Relaxed structures from a DFT study of the aqueous equilibrium [Mn(HO2)(H2O)5]⁺ ⇌ [Mn(HO2)(OH)(H2O)4] + H⁺; ligand, in any protonation state: peroxide

They can include metastable forms and fragments. Learned potentials proposed many of the starting structures.

A dissolved species (11 H, 1 Mn and 7 O atoms, charge +1, sextet), relaxed in B3LYP-D4 in a continuum of water:
19
pbc="F F F"
Mn 0.094 -0.027 -0.101
O -2.786 -0.566 -0.57
O -1.47 -0.999 -1.06
O -1.479 1.081 1.076
O 0.262 1.621 -1.625
O 1.642 1.154 1.018
O 1.701 -1.111 -1.208
O 0.332 -1.578 1.516
H -3.126 -1.363 -0.129
H -2.241 0.648 0.617
H -1.563 2.03 0.896
H 0 1.389 -2.531
H 1.125 2.058 -1.711
H 1.409 1.425 1.921
H 2.518 0.742 1.095
H 1.757 -2.07 -1.064
H 1.718 -0.995 -2.172
H -0.418 -2.186 1.623
H 0.526 -1.252 2.409

A dissolved species (11 H, 1 Mn and 7 O atoms, charge +1, sextet), relaxed in B3LYP-D4 in a continuum of water:
19
pbc="F F F"
Mn -0.166 -0.104 0.126
O -0.3 2.701 1.077
O -1.017 1.429 1.237
O 0.934 -1.616 -1.125
O 1.142 -0.857 1.801
O -1.652 -1.629 0.783
O 1.402 1.393 -0.507
O -1.468 0.219 -1.684
H 0.033 2.877 1.974
H 1.479 -1.265 -1.848
H 0.397 -2.317 -1.528
H 2.025 -1.173 1.549
H 1.292 -0.227 2.524
H -2.245 -1.997 0.109
H -1.307 -2.394 1.271
H 1.405 1.648 -1.443
H 0.988 2.149 -0.021
H -1.888 1.092 -1.745
H -1.054 0.072 -2.55

A dissolved species (9 H, 1 Mn and 6 O atoms, charge +1, sextet), relaxed in B3LYP-D4 in a continuum of water:
16
pbc="F F F"
Mn 0.208 -0.044 -0.046
O 0.206 -0.007 -2.082
O -0.922 0.739 -2.647
O -1.616 1.226 -0.116
O -0.709 -1.651 1.1
O 2.096 -1.188 -0.068
O 1.119 1.447 1.239
H -1.427 0.046 -3.107
H -2.433 0.857 0.256
H -1.724 1.206 -1.098
H -1.455 -2.123 0.692
H -0.998 -1.445 2.005
H 2.418 -1.55 0.774
H 2.867 -0.767 -0.482
H 0.544 2.06 1.726
H 1.825 1.193 1.854

A dissolved species (9 H, 1 Mn and 6 O atoms, charge +1, sextet), relaxed in B3LYP-D4 in a continuum of water:
16
pbc="F F F"
Mn 0.141 -0.078 -0.269
O -2.613 1.31 0.229
O -1.436 1.155 1.056
O 1.724 -1.124 -1.363
O 1.293 1.74 -0.234
O 0.555 -1.249 1.504
O -1.442 -0.136 -1.493
H 2.181 -1.855 -0.913
H -1.817 -1.005 -1.695
H 1.092 2.414 0.435
H 0.704 -0.76 2.331
H -2.331 0.712 -0.562
H -0.074 -1.955 1.73
H 1.514 -1.454 -2.252
H 2.261 1.693 -0.29
H -1.751 0.591 1.786

A dissolved species (9 H, 1 Mn and 6 O atoms, charge +1, sextet), relaxed in B3LYP-D4 in a continuum of water:
16
pbc="F F F"
Mn 0.188 -0.006 -0.015
O 0.214 0.09 -2.048
O -0.929 0.828 -2.593
O -1.645 1.244 -0.049
O -0.796 -1.524 1.188
O 1.994 -1.273 0.05
O 1.18 1.499 1.197
H -1.417 0.139 -3.077
H -2.463 0.869 0.313
H -1.754 1.25 -1.031
H -0.51 -2.447 1.084
H -1.767 -1.548 1.21
H 2.467 -1.344 0.895
H 2.679 -1.11 -0.618
H 0.636 2.1 1.733
H 1.922 1.233 1.763

A dissolved species (9 H, 1 Mn and 6 O atoms, charge +1, sextet), relaxed in B3LYP-D4 in a continuum of water:
16
pbc="F F F"
Mn 0.181 -0.035 -0.074
O 0.279 0.075 -2.104
O -0.856 0.797 -2.688
O -1.684 1.166 -0.169
O -0.845 -1.611 1.013
O 2.014 -1.257 0.035
O 1.07 1.478 1.206
H -1.319 0.102 -3.186
H -2.506 0.764 0.154
H -1.753 1.186 -1.154
H -1.655 -1.388 1.499
H -0.333 -2.194 1.598
H 2.422 -1.374 0.908
H 2.742 -1.009 -0.559
H 0.48 2.079 1.688
H 1.763 1.22 1.836

A dissolved species with 12 outer waters (35 H, 1 Mn and 19 O atoms, charge +1, sextet), relaxed in B3LYP-D4 in a continuum of water:
55
pbc="F F F"
Mn 0.413 -0.572 0.082
O 0.007 2.387 0.456
O -0.549 1.131 0.95
O 1.496 -2.112 -1.109
O 1.763 -0.822 1.806
O -0.918 -2.05 1.119
O 1.844 0.922 -0.854
O -1.08 -0.468 -1.628
H 0.139 2.924 1.284
H 1.268 -2.013 -2.06
H 1.166 -3 -0.83
H 2.592 -1.347 1.667
H 1.295 -1.191 2.585
H -1.858 -1.942 0.842
H -0.855 -1.935 2.098
H 1.68 1.059 -1.82
H 1.454 1.714 -0.417
H -1.172 0.495 -1.849
H -0.677 -0.882 -2.424
O -3.217 1.245 0.727
H -2.219 1.242 0.796
H -3.425 0.327 0.461
O 1.086 1.329 -3.464
H 1.538 1.958 -4.046
H 0.248 1.764 -3.183
O 0.366 -4.286 0.105
H -0.208 -3.611 0.536
H -0.237 -4.842 -0.411
O -0.209 -1.469 3.668
H -0.469 -0.521 3.801
H -0.347 -1.92 4.514
O 0.6 -1.356 -3.623
H 0.463 -1.761 -4.492
H 0.853 -0.417 -3.782
O 4.471 0.153 -0.452
H 3.549 0.468 -0.613
H 4.832 -0.025 -1.334
O -1.119 2.226 -2.082
H -0.739 2.464 -1.208
H -2.074 2.473 -2.017
O -3.213 -1.424 -0.214
H -3.842 -2.026 -0.638
H -2.567 -1.155 -0.911
O 4.123 -1.999 1.197
H 4.32 -1.283 0.54
H 3.987 -2.798 0.666
O -3.762 2.644 -1.536
H -3.624 2.175 -0.668
H -4.014 3.55 -1.3
O 0.375 3.627 2.848
H -0.201 4.391 3.005
H -0.042 2.885 3.34
O -0.809 1.184 3.564
H -1.749 1.333 3.75
H -0.738 1.16 2.557

A dissolved species (8 H, 1 Mn and 6 O atoms, sextet), relaxed in B3LYP-D4 in a continuum of water:
15
pbc="F F F"
Mn 0.399 -0.296 -0.131
O -1.282 -1.234 0.622
O -2.531 -0.869 -0.058
O 0.627 1.703 0.843
O -1.039 0.634 -1.671
O 1.936 -0.71 -1.331
O 1.459 -1.249 1.654
H -1.162 1.593 -1.599
H 2.414 -1.082 1.701
H 1.103 2.371 0.323
H 1.809 -0.502 -2.267
H 1.118 -1.013 2.532
H -1.842 0.227 -1.261
H -2.807 -1.707 -0.467
H -0.201 2.135 1.11

A dissolved species (10 H, 1 Mn and 7 O atoms, sextet), relaxed in B3LYP-D4 in a continuum of water:
18
pbc="F F F"
Mn -0.584 0.209 -0.107
O 1.524 -0.79 0.463
O 1.137 -1.726 1.536
O 0.148 -0.143 -2.216
O -0.974 -2.032 0.068
O 0.64 2.108 0.075
O -0.64 0.029 2.157
O -2.353 1.062 -0.497
H 2.123 -0.169 0.913
H 0.047 0.605 -2.826
H 1.082 -0.401 -2.283
H -0.808 -2.528 -0.748
H -0.171 -2.191 0.664
H 1.531 2.08 -0.311
H 0.221 2.892 -0.314
H -0.271 0.797 2.619
H 0.079 -0.689 2.176
H -2.732 0.888 -1.369

A dissolved species (6 H, 1 Mn and 5 O atoms, sextet), relaxed in B3LYP-D4 in a continuum of water:
12
pbc="F F F"
Mn 0.347 -0.745 -0.015
O 1.085 0.237 -1.631
O 1.036 1.69 -1.42
O -1.809 -0.899 -0.385
O 0.376 1.132 1.134
O 0.999 -2.414 0.772
H 1.966 1.95 -1.535
H -2.279 -0.096 -0.666
H -2.365 -1.299 0.304
H 0.58 1.727 0.374
H -0.458 1.45 1.515
H 0.524 -2.734 1.553

A dissolved species (8 H, 1 Mn and 6 O atoms, sextet), relaxed in B3LYP-D4 in a continuum of water:
15
pbc="F F F"
Mn 0.373 -0.245 0.344
O -1.154 -0.425 1.736
O -2.481 -0.018 1.25
O 0.72 -1.752 -1.274
O -1.293 0.431 -1.083
O 1.044 1.864 0.051
O 2.002 -0.9 1.318
H 1.995 2.041 0.133
H 2.092 -0.599 2.232
H 1.603 -2.154 -1.306
H -2.007 0.337 -0.404
H -2.652 0.8 1.748
H 0.514 -1.505 -2.19
H 0.762 2.315 -0.761
H -1.52 -0.189 -1.793

A dissolved species (8 H, 1 Mn and 6 O atoms, sextet), relaxed in B3LYP-D4 in a continuum of water:
15
pbc="F F F"
Mn -0.489 -0.028 -0.067
O 1.319 2.035 -1.229
O 0.482 1.8 -0.046
O -0.985 0.41 2.115
O -2.325 -0.539 -0.656
O 0.692 -1.766 0.681
O 0.554 -0.38 -2.07
H 1.541 -1.945 0.244
H -1.508 -0.267 2.575
H -3.049 -0.31 -0.058
H 1.232 -1.073 -2.099
H 0.85 2.754 -1.687
H 0.884 -1.777 1.633
H 1.045 0.479 -2.046
H -0.244 0.606 2.711

A dissolved species (10 H, 1 Mn and 7 O atoms, sextet), relaxed in B3LYP-D4 in a continuum of water:
18
pbc="F F F"
Mn -0.102 0.373 0.322
O -0.782 -1.421 -0.582
O 0.017 -1.635 -1.803
O -0.165 -0.763 2.333
O -0.228 1.094 -1.922
O 0.604 2.102 1.089
O 1.988 -0.584 -0.219
O -2.278 1.016 0.623
H -2.926 0.311 0.464
H 0.5 -0.476 2.979
H 1.553 2.128 1.269
H 0.527 1.613 -2.241
H -0.325 -2.477 -2.146
H 2.62 0.02 -0.639
H -0.129 0.211 -2.334
H -2.494 1.362 1.505
H -0.032 -1.721 2.244
H 1.651 -1.152 -0.943

A dissolved species (8 H, 1 Mn and 6 O atoms, sextet), relaxed in B3LYP-D4 in a continuum of water:
15
pbc="F F F"
Mn 0.272 -0.013 0.247
O 1.154 1.61 -0.62
O 1.119 2.694 0.374
O -0.702 -1.227 -1.354
O -1.763 1.069 0.341
O 0.175 -0.692 2.124
O 2.093 -1.339 -0.187
H -2.065 1.462 -0.493
H -0.478 -0.264 2.694
H 1.992 -2.277 0.042
H -1.668 -1.313 -1.312
H 2.401 -1.337 -1.108
H -2.511 0.537 0.655
H -0.366 -2.127 -1.498
H 0.348 3.215 0.095

A dissolved species (8 H, 1 Mn and 6 O atoms, sextet), relaxed in B3LYP-D4 in a continuum of water:
15
pbc="F F F"
Mn 0.39 -0.201 0.419
O 0.227 1.858 0.253
O -1.028 2.393 0.794
O 1.316 -1.34 1.77
O -1.644 -0.113 1.46
O -0.662 -1.366 -1.164
O 2.134 -0.008 -1.036
H -1.478 2.731 0.001
H 2.278 -1.397 1.689
H -1.757 0.857 1.306
H -2.383 -0.543 1.001
H -1.613 -1.2 -1.262
H -0.295 -1.305 -2.061
H 2.557 -0.837 -1.31
H 1.957 0.473 -1.86

A dissolved species (8 H, 1 Mn and 6 O atoms, sextet), relaxed in B3LYP-D4 in a continuum of water:
15
pbc="F F F"
Mn 0.485 0.044 -0.379
O -0.049 -2.124 0.774
O 0.382 -1.921 2.141
O 0.577 2.135 -1.198
O -1.73 0.094 -0.557
O 1.081 0.42 1.528
O 1.349 -0.804 -1.947
H -1.019 -2.177 0.855
H 0.689 -0.931 2.067
H 0.152 2.834 -0.673
H 0.251 2.264 -2.104
H -2.233 -0.164 0.232
H -2.121 0.932 -0.852
H 0.618 1.141 1.979
H 1.567 -1.743 -1.865

A dissolved species (10 H, 1 Mn and 7 O atoms, sextet), relaxed in B3LYP-D4 in a continuum of water:
18
pbc="F F F"
Mn 0.214 -0.427 0.144
O -2.273 -0.96 -1.764
O -2.202 -0.339 -0.456
O -0.48 1.078 1.735
O 0.252 1.592 -1.017
O 0.202 -1.316 -1.755
O 0.131 -2.004 1.409
O 2.418 0.064 0.415
H -1.252 -1.184 -1.892
H -2.396 0.596 -0.649
H -0.509 0.708 2.632
H 0.05 1.888 1.814
H -0.52 2.159 -0.862
H 0.264 1.449 -1.977
H 0.428 -2.257 -1.74
H 0.214 -1.803 2.351
H 2.642 1.007 0.368
H 2.816 -0.25 1.243

A dissolved species (10 H, 1 Mn and 7 O atoms, sextet), relaxed in B3LYP-D4 in a continuum of water:
18
pbc="F F F"
Mn -0.161 0.228 -0.265
O -1.844 -0.47 -1.212
O -2.036 -1.795 -0.538
O 1.699 0.511 0.968
O 1.008 1.055 -1.993
O 0.466 -1.961 -0.656
O -1.349 -0.58 1.542
O -0.734 2.338 0.234
H 1.558 0.804 1.883
H 2.271 -0.271 1.038
H 1.97 0.928 -1.948
H 0.748 0.715 -2.864
H 0.845 -2.437 0.098
H -0.563 -2.135 -0.618
H -0.852 -1.142 2.156
H -1.758 -1.225 0.828
H -1.253 2.45 1.047
H -0.014 2.986 0.3

A dissolved species with 12 outer waters (34 H, 1 Mn and 19 O atoms, sextet), relaxed in B3LYP-D4 in a continuum of water:
54
pbc="F F F"
Mn 0.371 0.605 -0.284
O -0.295 -1.226 -1.267
O 0.557 -1.871 -2.257
O 0.887 -0.669 1.488
O -0.08 1.767 -2.2
O 0.665 2.407 0.795
O 2.496 0.418 -0.981
O -1.855 0.702 0.339
H -2.369 -0.115 0.549
H 0.972 -0.326 2.416
H 0.756 3.17 0.206
H 0.297 1.249 -2.954
H -0.03 -2.598 -2.601
H 3.162 0.89 -0.421
H -1.057 1.723 -2.326
H -1.931 1.316 1.106
H 0.378 -1.503 1.517
H 2.772 -0.528 -0.972
O 0.999 0.097 -4.086
H 0.435 -0.045 -4.862
H 0.838 -0.686 -3.502
O -3.213 -1.665 0.647
H -2.418 -2.238 0.786
H -3.791 -1.818 1.409
O -0.752 -2.815 0.738
H -0.539 -2.295 -0.105
H -0.523 -3.738 0.56
O -2.745 -1.416 -2.231
H -1.812 -1.267 -1.883
H -3.249 -1.581 -1.413
O 2.567 2.405 2.517
H 1.801 2.467 1.834
H 2.651 3.286 2.911
O 1.321 0.4 3.935
H 1.818 1.162 3.551
H 0.483 0.793 4.275
O 4.334 1.727 0.572
H 4.994 1.108 0.916
H 3.787 1.99 1.357
O -1.454 2.603 2.249
H -0.593 2.627 1.694
H -1.876 3.468 2.142
O -1.333 -3.663 -3.039
H -2.028 -2.986 -2.86
H -1.38 -3.831 -3.993
O 2.893 -2.319 -0.969
H 3.554 -2.655 -1.592
H 2.04 -2.325 -1.471
O -2.853 1.435 -2.131
H -2.944 0.497 -2.406
H -2.634 1.332 -1.176
O -1.055 1.596 4.734
H -1.261 1.989 3.847
H -1.758 0.949 4.893

A dissolved species with 12 outer waters (34 H, 1 Mn and 19 O atoms, sextet), relaxed in B3LYP-D4 in a continuum of water:
54
pbc="F F F"
Mn -0.532 0.261 0.187
O -3.263 -0.722 -1.088
O -2.968 0.297 -0.105
O -1.058 2.119 1.402
O -0.37 1.902 -1.492
O -0.811 -1.11 -1.412
O -0.847 -1.034 1.809
O 1.659 0.482 0.278
H -2.285 -1.001 -1.338
H -3.158 1.155 -0.552
H -1.331 1.768 2.287
H -0.294 2.728 1.578
H -1.21 2.403 -1.511
H -0.276 1.437 -2.356
H -0.447 -1.988 -1.197
H -1.616 -1.602 1.608
H 1.931 1.418 0.133
H 2.173 0.125 1.051
O -2.763 2.957 -0.597
H -3.34 3.731 -0.525
H -2.273 2.884 0.255
O -1.694 0.657 3.606
H -1.347 -0.073 2.99
H -1.047 0.722 4.324
O 2.694 -0.232 -2.262
H 1.884 -0.165 -2.816
H 2.356 -0.106 -1.349
O 1.106 3.714 1.842
H 0.898 4.658 1.911
H 1.548 3.607 0.968
O 1.98 3.07 -0.657
H 2.695 2.887 -1.313
H 1.139 2.788 -1.086
O 0.462 -3.584 -0.518
H 0.794 -3.308 0.376
H 1.213 -4.002 -0.965
O 1.107 -2.655 1.953
H 0.292 -2.01 1.949
H 0.949 -3.29 2.666
O 3.901 2.223 -2.436
H 3.509 1.312 -2.463
H 3.806 2.565 -3.338
O 0.195 0.082 -3.434
H -0.236 -0.5 -2.708
H -0.214 -0.162 -4.277
O 2.919 -0.694 2.341
H 2.348 -1.504 2.271
H 3.812 -0.987 2.107
O -3.179 -2.676 1.012
H -3.339 -2.086 0.247
H -2.762 -3.477 0.62
O -1.913 -4.875 -0.15
H -1.785 -5.613 0.465
H -1.01 -4.495 -0.289
